Relaxed structures: amorphous Si29Ge23S24Se24

A learned potential made each cell by melting and quenching, and DFT then relaxed it at 0 K.

A cell of the glass, with its volume free (23 Ge, 24 S, 24 Se and 29 Si atoms), relaxed in r2SCAN+rVV10:
100
Lattice="13.8138 0 0 0 13.8138 0 0 0 13.8138" pbc="T T T"
Si 10.132 3.88 0.302
Ge 7.146 1.393 0.535
Si 0.236 5.594 0.484
Si 7.444 6.498 0.541
Si 4.835 13.08 0.571
Se 7.324 8.789 0.86
Si 2.185 13.799 0.852
Ge 2.233 4.59 1.411
S 6.06 11.82 1.71
S 3.921 0.851 1.758
Ge 3.988 6.268 1.768
Se 12.358 6.668 1.776
Ge 12.36 0.741 1.864
S 3.126 8.344 2.296
S 9.344 12.812 2.444
Se 0.638 13.357 2.388
Si 9.637 4.127 2.61
Ge 7.204 13.587 2.607
Ge 7.918 5.819 2.763
Ge 13.161 2.701 3.164
S 10.144 8.997 3.158
Si 1.586 3.484 3.36
Ge 11.792 4.796 3.447
Ge 5.571 5.596 3.534
S 13.396 9.889 3.537
Si 12.049 8.238 3.725
Si 8.706 7.671 4.092
Ge 9.258 2.341 4.212
Si 9.821 13.794 4.284
Si 3.375 8.749 4.376
S 3.726 10.87 4.461
S 3.073 2.414 4.709
S 1.331 5.123 4.728
Se 7.032 9.108 4.674
Ge 5.14 3.705 4.986
Ge 6.361 13.47 5.037
Ge 5.32 7.493 5.058
Se 11.964 13.506 5.093
Si 11.662 6.415 5.217
Si 12.442 1.941 5.301
Ge 7.005 2.067 5.33
Si 0.192 9.806 5.607
S 10.72 3.094 5.843
Se 1.678 8.093 5.809
Se 9.529 6.68 5.977
Se 8.599 13.001 5.995
Si 1.742 3.573 6.12
S 0.951 11.644 6.391
Si 3.041 11.216 6.47
S 12.178 9.458 6.658
S 12.856 6.007 6.909
Se 0.189 2.18 6.997
Si 4.649 4.659 7.133
Se 5.451 6.763 7.34
Se 7.854 2.907 7.428
S 3.968 12.882 7.474
S 3.694 9.691 7.8
S 2.658 4.281 7.863
Si 12.498 7.812 8.05
Se 7.121 11.024 8.41
Si 6.036 3.557 8.602
Si 4.859 11.282 8.601
Se 11.601 1.186 8.935
Se 10.573 7.729 9.183
Se 0.638 8.028 9.179
Ge 10.416 3.318 9.441
S 5.175 2.103 9.914
Se 11.054 11.404 9.951
S 6.797 4.947 10.051
S 8.44 0.182 10.238
Si 10.544 13.624 10.355
Si 6.716 10.589 10.605
S 4.692 11.271 10.726
Se 12.348 4.394 10.858
Si 8.77 2.18 11.001
Se 7.156 8.351 10.952
Si 6.611 3.113 11.199
Si 13.463 7.85 11.248
Ge 4.341 6.689 11.314
Ge 11.236 6.768 11.362
Se 2.29 4.858 11.483
Si 11.617 10.769 12.075
S 7.884 11.41 12.188
Se 13.725 9.922 12.304
Si 11.235 0.313 12.532
Si 1.287 6.761 12.514
Si 8.229 9.39 12.696
S 5.92 0.181 12.818
Se 1.57 1.336 12.803
Se 2.962 8.259 12.757
Se 8.757 5.306 12.88
Se 10.442 9.048 13.06
Ge 12.44 4.034 13.238
Ge 9.414 1.754 13.279
Ge 3.139 3.334 13.307
Ge 12.996 1.687 13.488
Ge 5.771 3.432 13.464
Ge 5.321 5.91 13.537
S 11.516 12.281 13.582
S 3.062 12.063 13.783

A cell of the glass, with its volume free (23 Ge, 24 S, 24 Se and 29 Si atoms), relaxed in r2SCAN+rVV10:
100
Lattice="13.71 0 0 0 13.71 0 0 0 13.71" pbc="T T T"
Si 12.48 8.332 0.592
Se 10.237 9.319 0.788
Si 13.667 1.345 0.903
Ge 11.076 3.685 0.945
Se 6.636 8.189 1.147
Ge 7.897 2.105 1.212
S 1.159 13.278 1.187
S 6.479 0.357 1.51
S 2.038 4.267 1.465
Se 2.385 9.713 1.469
Se 9.601 5.206 2.083
Si 8.287 9.156 2.286
Ge 13.394 7.021 2.438
Ge 12.583 2.677 2.589
S 3.613 6.634 2.612
Se 10.252 0.006 2.766
Ge 0.271 4.659 2.816
Si 1.959 7.919 2.816
S 7.947 11.178 2.848
S 12.823 10.745 3.035
Ge 8.866 3.209 3.237
S 5.734 4.5 3.247
Ge 11.51 12.213 4.046
Ge 1.087 11.421 4.129
Ge 10.812 1.935 4.197
S 2.778 2.095 4.194
Se 8.768 8.176 4.252
Si 4.325 5.617 4.467
Se 12.277 7.596 4.478
S 4.823 12.94 4.483
Si 7.133 3.91 4.766
S 2.067 8.776 4.805
Si 8.423 10.404 4.77
Se 13.211 13.647 5.039
Si 0.987 5.078 5.092
Si 4.13 1.039 5.442
Si 2.95 3.908 5.41
Si 0.592 7.366 5.465
Ge 5.462 7.479 5.569
Se 10.172 11.325 5.844
S 6.775 10.478 6.2
Ge 6.093 2.262 6.275
Si 5.867 12.454 6.288
S 13.125 4.525 6.427
Si 6.879 5.65 6.351
S 0.513 10.808 6.571
Se 7.433 0.296 6.794
Si 13.543 12.705 7.112
Si 3.206 0.32 7.481
Se 8.703 6.44 7.479
S 0.231 7.748 7.567
Se 11.438 2.214 7.808
Si 3.339 3.661 7.776
Ge 5.681 4.212 7.904
Se 4.253 12.044 7.931
Se 4.907 7.611 8.027
S 1.121 0.361 8.082
Si 0.026 5.642 8.175
Ge 1.786 9.731 8.358
Se 11.767 12.221 8.441
Ge 8.374 10.058 8.572
Ge 7.198 7.836 8.774
S 3.786 1.797 8.88
S 11.855 5.815 9.154
Si 11.32 0.546 9.359
Ge 1.793 4.57 9.44
Si 11.582 3.729 9.572
S 6.902 11.26 9.966
Se 9.188 0.258 10.082
S 9.604 4.005 10.315
Ge 13.624 10.253 10.288
Ge 5.572 4.366 10.403
Ge 13.703 3.105 10.6
Ge 6.766 6.613 10.872
Se 9.884 9.745 10.993
Ge 12.947 0.825 11.097
Si 8.948 2.218 11.244
Se 0.866 12.671 11.269
Se 5.688 0.539 11.555
Ge 3.282 4.937 11.566
Si 6.69 2.632 11.68
Se 1.519 8.979 11.724
Si 7.874 10.675 11.724
Se 4.99 7.999 11.848
Se 2.829 2.543 12.239
S 8.547 6.485 12.421
Si 9.937 8.018 12.509
S 13.372 4.23 12.595
S 11.9 7.192 12.558
Si 6.245 9.51 12.976
S 8.429 12.231 13.106
Si 11.893 0.639 13.253
Ge 9.895 1.939 13.399
Si 0.167 12.036 13.422
Si 6.471 13.071 13.351
Se 4.941 11.352 13.495
S 11.764 12.229 13.483
Si 1.17 3.092 13.645
Se 6.657 3.722 13.667
Si 0.64 9.738 13.652

A cell of the glass, with its volume free (23 Ge, 24 S, 24 Se and 29 Si atoms), relaxed in r2SCAN+rVV10:
100
Lattice="13.553 0 0 0 13.553 0 0 0 13.553" pbc="T T T"
Ge 10.15 13.473 0.051
S 3.078 1.801 0.167
Si 2.36 11.859 0.51
Si 4.051 13.477 0.695
Si 7.043 2.65 0.938
S 7.013 4.798 0.951
Si 1.262 1.184 1.116
Ge 10.69 5.634 1.129
Se 11.763 9.791 1.172
Ge 9.289 1.948 1.332
S 13.226 2.726 1.309
Ge 13.433 5.142 1.321
S 6.05 9.894 1.49
Se 2.706 8.423 1.716
Si 6.986 11.835 2.037
Ge 10.615 11.815 1.979
Si 1.93 10.563 2.416
Si 5.302 13.368 2.699
Si 5.78 2.097 2.902
S 5.455 6.931 2.881
Si 4.683 8.991 2.921
Si 13.174 10.268 2.905
S 1.516 0.34 3.011
Se 3.793 3.291 3.103
S 8.671 11.467 3.249
Ge 9.626 5.463 3.324
Ge 9.25 3.048 3.541
Ge 0.652 6.257 3.496
Se 12.107 12.049 3.868
Ge 7.42 6.556 4.248
Si 13.28 8.412 4.353
Ge 3.433 10.496 4.354
Ge 1.935 2.134 4.497
Ge 3.976 5.617 4.455
Ge 7.078 2.883 4.733
Se 11.025 2.096 4.848
Si 4.662 12.49 4.75
S 13.028 4.917 4.897
S 11.225 8.064 4.905
Si 11.162 5.93 5.066
S 7.578 8.643 5.139
Si 6.116 4.952 5.487
Ge 6.789 11.623 5.666
Si 3.063 0.311 5.773
Se 0.781 8.415 6.316
Se 1.286 12.41 6.341
Se 4.206 7.511 6.497
Si 10.118 2.926 6.745
Si 6.182 8.508 6.75
Ge 2.657 9.986 6.699
Ge 7.865 2.131 6.898
Se 10.056 5.251 6.961
S 2.925 4.325 7.128
S 9.92 12.919 7.217
Ge 7.63 13.314 7.285
S 4.211 0.911 7.517
S 5.927 10.409 7.581
S 11.723 10.357 7.813
Si 6.128 5.098 7.862
Ge 10.148 8.702 7.998
Se 0.819 1.919 8.23
Si 2.959 2.475 8.243
Se 7.358 7.115 8.379
S 11.217 2.492 8.523
Se 7.147 3.336 8.832
Ge 1.312 13.134 8.788
Si 10.586 0.479 8.868
Si 4.021 4.945 8.891
Se 0.947 6.681 9.229
Ge 7.582 12.573 9.617
Ge 8.699 10.286 9.731
S 12.448 13.147 9.679
Si 11.973 11.014 9.776
Se 11.068 7.332 9.878
S 3.803 3.16 10.069
Se 4.19 8.465 10.101
Si 2.942 6.513 10.262
Si 6.35 7.727 10.42
Se 9.038 0.729 10.514
Si 13.104 7.971 10.544
Se 0.342 10.129 10.572
Se 5.384 12.864 10.576
Se 0.054 3.907 11.262
S 7.351 9.274 11.363
Se 10.402 10.808 11.377
S 6.261 5.957 11.574
S 9.197 4.152 11.716
Se 3.077 10.661 12.269
S 2.839 5.952 12.354
S 6.326 2.082 12.537
Si 0.699 5.56 12.619
S 13.279 7.464 12.62
Si 5.852 0.006 12.67
Ge 12.299 2.339 12.652
Si 8.057 5.58 12.775
Ge 4.245 8.741 13.056
Se 7.747 12.301 13.42
Se 0.428 13.004 13.409
Si 10.346 3.602 13.451
Se 9.379 7.305 13.471

A cell of the glass, with its volume free (23 Ge, 24 S, 24 Se and 29 Si atoms), relaxed in r2SCAN+rVV10:
100
Lattice="13.7442 0 0 0 13.7442 0 0 0 13.7442" pbc="T T T"
S 10.238 7.046 0.034
Ge 1.963 4.853 0.238
Si 3.7 7.764 0.154
Si 6.011 9.137 0.283
Ge 13.182 0.464 0.564
Ge 0.109 8.04 0.558
S 3.992 9.808 0.578
Si 8.871 10.686 0.723
Se 5.69 6.884 0.789
Se 9.25 12.926 0.977
S 2.152 7.052 1.449
Se 8.846 2.975 1.521
S 7.14 10.116 1.816
Si 10.865 3.94 1.917
S 10.565 9.957 1.865
Si 10.582 7.844 1.973
Ge 12.655 2.411 2.084
Se 3.033 12.642 2.117
Ge 0.705 4.12 2.342
Si 0.89 13.355 2.326
Se 12.799 7.938 2.886
Se 13.319 11.677 3.236
S 3.791 2.397 3.5
S 6.423 4.703 3.543
Si 7.974 3.235 3.6
Se 9.244 6.989 3.596
Si 13.599 5.902 3.742
Si 10.503 5.087 3.949
Si 1.012 1 4.206
Si 1.894 3.119 4.175
Se 6.882 1.408 4.338
Se 12.46 1.434 4.507
Si 5.422 3.143 4.602
S 3.758 6.309 4.578
Si 12.393 12.836 4.979
S 9.393 3.698 5.109
S 12.162 5.414 5.233
S 10.338 12.374 5.186
Se 2.283 9.526 5.28
S 5.043 11.737 5.334
Ge 1.62 6.251 5.4
Se 8.075 10.023 5.747
Si 1.714 13.376 6.002
Se 1.487 4.018 6.242
Si 3.08 11.456 6.198
Si 4.825 5.793 6.359
S 5.108 3.681 6.634
Se 6.758 6.918 6.706
Si 10.023 10.818 6.664
Se 11.911 9.548 6.799
S 13.503 12.809 6.798
Si 6.486 11.301 6.894
Ge 1.847 8.083 7.162
S 7.143 13.309 7.277
Se 2.824 1.088 7.353
Se 10.242 0.941 7.956
Se 10.787 4.692 8.243
Se 3.682 6.565 8.245
Si 3.132 11.201 8.529
Si 5.761 7.69 8.679
Ge 5.297 10.1 8.667
S 9.585 11.208 8.735
Si 8.731 13.161 8.673
Si 12.69 10.174 8.97
Se 13.449 2.071 9.055
Ge 1.319 9.696 9.1
Ge 2.998 13.567 9.394
Se 0.481 5.771 9.47
S 7.829 3.136 9.647
Si 11.68 0.754 9.729
Ge 12.51 4.176 9.791
Se 5.005 0.977 10.008
Si 9.341 4.633 10.013
S 8.752 6.651 10.139
Ge 12.766 12.337 10.168
Ge 11.331 8.945 10.665
S 8.077 13.33 10.684
S 5.766 10.781 10.751
Ge 6.531 6.844 10.906
Ge 1.038 13.66 10.988
Si 8.359 1.676 11.148
Ge 13.256 7.249 11.148
Ge 1.341 8.86 11.474
Ge 10.951 3.918 11.735
Se 3.297 7.386 11.71
Ge 10.661 1.473 11.812
Si 6.781 9.192 11.793
Ge 12.285 10.948 12.17
Si 5.339 0.935 12.266
Se 8.918 9.989 12.304
S 2.356 12.223 12.26
S 0.32 1.533 12.508
S 6.98 2.182 12.726
Ge 13.534 5.873 13.185
S 3.61 1.616 13.328
Ge 11.175 13.084 13.253
Se 5.689 12.728 13.428
Ge 0.725 10.473 13.495
Si 11.367 5.183 13.731
Si 3.513 13.264 13.722

A cell of the glass, with its volume free (23 Ge, 24 S, 24 Se and 29 Si atoms), relaxed in r2SCAN+rVV10:
100
Lattice="13.7858 0 0 0 13.7858 0 0 0 13.7858" pbc="T T T"
Se 11.23 0.321 0.141
Se 2.238 12.647 0.228
Ge 4.198 0.384 0.65
Si 7.724 2.099 0.67
Se 7.421 9.729 0.767
S 3.524 5.207 0.904
Ge 4.929 7.118 1.028
Se 0.14 5.908 1.129
Si 9.218 6.567 1.251
Si 12.036 4.592 1.36
Ge 7.282 11.983 1.516
Ge 6.972 5.695 1.587
Se 0.487 9.796 1.739
Ge 9.399 8.971 1.855
Ge 10.887 11.172 1.955
S 12.532 2.704 2.282
S 3.859 10.253 2.471
S 10.547 5.522 2.611
Ge 1.872 11.743 2.597
Se 3.685 1.089 2.889
Se 8.052 2.239 2.926
Se 9.054 12.489 3.003
Si 0.781 6.2 3.276
Ge 5.639 11.553 3.299
Si 7.124 4.299 3.512
S 2.817 6.963 3.453
Si 13.73 9.316 3.854
Si 3.206 8.947 4.101
Si 13.367 2.98 4.201
S 8.529 8.832 4.221
S 13.134 7.364 4.348
S 1.166 4.416 4.383
Se 11.894 10.747 4.378
S 5.283 4.001 4.628
Ge 4.684 13.445 4.557
Se 0.581 0.989 4.728
Si 6.686 9.952 4.75
S 1.593 9.901 5.17
Se 8.412 5.128 5.262
Se 5.022 8.491 5.416
Si 10.172 9.629 5.54
Se 11.862 3.099 5.95
Si 6.684 4.008 6.242
Si 5.857 0.785 6.412
S 7.548 2.013 6.422
Se 11.04 7.921 6.57
S 9.481 11.342 6.634
Si 13.266 1.456 6.671
Si 7.41 10.859 6.764
Ge 3.555 12.726 6.798
Se 3.859 1.394 7.339
Ge 5.997 12.555 7.58
S 12.506 13.456 7.58
Ge 9.008 7.417 8.081
Se 5.849 4.754 8.176
Se 6.996 9.112 8.217
S 0.765 2.08 8.263
Ge 2.066 12.224 8.874
Si 0.311 0.107 8.959
Ge 8.068 5.026 9.294
S 11.861 9.941 9.279
Se 9.395 2.911 9.382
S 1.477 6.498 9.398
S 4.159 8.578 9.584
S 11.784 5.758 9.749
Si 10.125 8.755 9.889
Si 6.017 12.39 9.945
Si 6.945 10.243 10.275
Se 10.318 13.337 10.27
Si 2.219 8.214 10.419
Si 1.306 10.384 10.432
Ge 3.767 13.049 10.469
Ge 3.521 1.816 10.563
S 5.793 2.183 10.789
Ge 12.39 3.712 10.793
Si 9.14 1.366 11.024
Si 12.891 10 11.13
S 3.991 4.765 11.155
Si 11.126 7.136 11.199
Se 0.078 0.318 11.251
Ge 6.972 0.358 11.267
Si 1.996 5.615 11.292
Si 5.329 8.953 11.313
Se 8.941 10.124 11.313
Ge 7.624 5.21 11.766
Si 11.844 13.239 11.93
S 0.692 4.195 12.014
Ge 2.911 11.389 12.002
S 2.331 7.446 12.402
Se 12.783 8.113 12.423
Se 6.232 7.221 12.529
Ge 9.734 5.993 12.749
S 12.127 11.271 12.666
S 4.476 10.049 12.937
Si 11.169 4.091 12.991
Se 3.01 2.116 13.248
Ge 9.805 2.123 13.213
Si 4.356 4.054 13.173
Si 6.661 4.022 13.637
Ge 6.613 0.048 13.746

A cell of the glass, with its volume free (23 Ge, 24 S, 24 Se and 29 Si atoms), relaxed in r2SCAN+rVV10:
100
Lattice="13.8527 0 0 0 13.8527 0 0 0 13.8527" pbc="T T T"
Ge 12.825 2.729 0.143
S 8.583 5.681 0.089
S 2.555 4.916 0.242
Si 8.017 10.293 0.335
Ge 5.205 1.282 0.438
Si 4.072 9.77 0.547
Si 5.603 12.792 0.518
Si 0.142 7.482 0.614
Si 2.406 6.948 0.846
Si 0.789 10.712 0.77
Ge 9.117 0.58 1.152
Se 13.066 0.657 1.539
Si 11.395 11.563 1.648
Si 6.087 9.954 1.703
Se 12.617 4.423 1.843
Ge 9.766 9.858 1.92
S 2.461 10.114 1.945
Si 10.904 7.741 1.969
S 5.533 4.509 2.051
Si 3.426 4.666 2.208
S 13.374 11.229 2.422
Ge 10.952 13.654 2.612
Ge 5.582 2.321 2.651
Se 13.089 7.805 2.691
Se 5.612 12.013 2.675
Se 7.962 1.835 2.957
Se 3.018 6.786 3.027
Se 6.425 8.244 3.122
S 2.439 3.105 3.199
Se 8.572 5.169 3.41
Si 9.786 7.011 3.878
Ge 8.532 9.085 3.94
Ge 3.862 1.611 4.354
S 11.141 2.887 4.624
S 8.771 12.531 4.862
Ge 10.937 13.193 5.063
Ge 7.238 0.404 5.16
Si 9.845 4.507 5.166
Ge 12.048 10.861 5.394
S 10.943 6.321 5.547
Si 10.912 1.456 6.227
Se 3.528 8.989 6.194
Si 7.941 9.688 6.159
Si 3.879 2.851 6.536
Si 8.665 1.756 6.795
Se 8.323 4.034 6.768
S 7.04 7.809 6.803
Se 1.709 2.33 6.936
S 0.031 8.169 6.85
S 6.416 10.979 6.865
Se 4.368 5.072 7.073
Se 10.113 9.624 7.062
S 13.41 11.674 7.085
Si 5.436 9.109 7.429
S 5.19 1.33 7.549
S 12.405 1.556 7.687
Si 2.025 8.093 7.723
Ge 12.23 3.93 7.885
Si 13.726 9.876 8.141
Ge 0.871 4.063 8.341
Si 2.56 5.82 8.327
S 10.066 12.769 8.492
S 8.279 1.694 8.945
Si 10.21 10.737 9.058
S 1.664 9.591 9.258
Si 4.851 0.972 9.584
Se 5.104 8.764 9.644
Ge 7.435 7.947 9.837
Se 12.158 9.936 9.919
Si 9.4 0.26 10.036
S 2.816 0.612 10.095
Ge 10.789 7.09 10.052
Ge 11.607 3.449 10.28
Se 8.318 10.405 10.314
S 5.914 13.142 10.377
Se 9.516 4.709 10.542
Se 13.132 6.637 10.482
Se 2.949 5.904 10.599
Ge 1.542 3.959 10.748
Se 5.201 2.967 10.82
Se 13.141 0.359 11.344
Si 11.041 1.348 11.28
Si 3.012 2.22 11.505
Si 7.618 13.801 11.534
Ge 13.234 4.543 11.761
S 10.39 8.182 12.278
Ge 8.102 8.723 12.276
Ge 6.829 2.121 12.508
Ge 8.817 3.792 12.693
Se 4.437 11.438 12.874
Se 13.828 9.275 13.081
S 3.718 7.985 13.32
S 11.451 11.917 13.366
S 1.221 12.416 13.414
Si 13.119 13.24 13.397
Ge 10.424 2.122 13.485
Se 2.934 1.722 13.692
Ge 7.857 12.663 13.664
Si 12.669 5.669 13.794
Si 10.521 6.607 13.792
